Relaxed structures: Fd-3m Si(111) on Fm-3m CaF2(111)

1 cell of Si(111) on 1 of CaF2(111), with [1-10] along [10-1]; the film is strained by −0.1% and −0.1% in the plane and +0.1% along its normal. The learned potential PET-MAD placed the film on the substrate, for up to three pairs of terminations. DFT then relaxed up to 6 Å on each side of the interface, with the rest of the substrate held and the rest of the film rigid, and the same atoms of each slab alone.

The interface (Ca6F12HSi16), relaxed in r2SCAN+rVV10:
35
Lattice="3.8374 0 0 -1.9187 3.3233 0 0 0 57.6" pbc="T T F"
F 0.004 0.002 6.757
Ca 1.921 1.106 7.566
F 0.004 2.216 8.357
F 1.919 1.107 9.899
Ca -0.004 2.215 10.683
F 1.919 3.322 11.471
F 0 2.216 13.043
Ca 0 0 13.826
F 1.919 1.108 14.609
F 0 0 16.176
Ca 1.919 1.108 16.959
F 0 2.216 17.742
F 1.913 1.112 19.312
Ca -0.008 2.221 20.094
F 3.828 0.006 20.882
F -0.014 2.225 22.434
Ca 3.822 0.01 23.221
F 1.899 1.121 24.021
Si 3.674 0.124 26.695
Si -0.161 2.338 27.318
Si -0.158 2.337 29.698
Si 1.761 1.228 30.478
Si 1.747 1.239 32.843
Si 3.665 0.131 33.627
Si 3.665 0.131 35.981
Si -0.172 2.347 36.766
Si -0.172 2.347 39.12
Si 1.747 1.239 39.905
Si 1.747 1.239 42.259
Si 3.665 0.131 43.044
Si 3.675 0.134 45.39
Si -0.163 2.35 46.171
Si -0.164 2.35 48.52
Si 1.756 1.243 49.278
H 1.759 1.245 50.771

The strained slab of Fd-3m Si(111) alone (HSi16), relaxed in r2SCAN+rVV10:
17
Lattice="3.8374 0 0 -1.9187 3.3233 0 0 0 38.4" pbc="T T F"
Si 3.628 0.157 7.189
Si -0.207 2.371 7.8
Si -0.191 2.356 10.177
Si 1.729 1.248 10.953
Si 1.727 1.247 13.315
Si 3.646 0.139 14.1
Si 3.646 0.139 16.454
Si -0.192 2.354 17.238
Si -0.192 2.354 19.592
Si 1.727 1.247 20.377
Si 1.727 1.247 22.731
Si 3.646 0.139 23.516
Si 3.655 0.142 25.863
Si -0.183 2.358 26.643
Si -0.184 2.357 28.992
Si 1.736 1.251 29.75
H 1.739 1.253 31.243
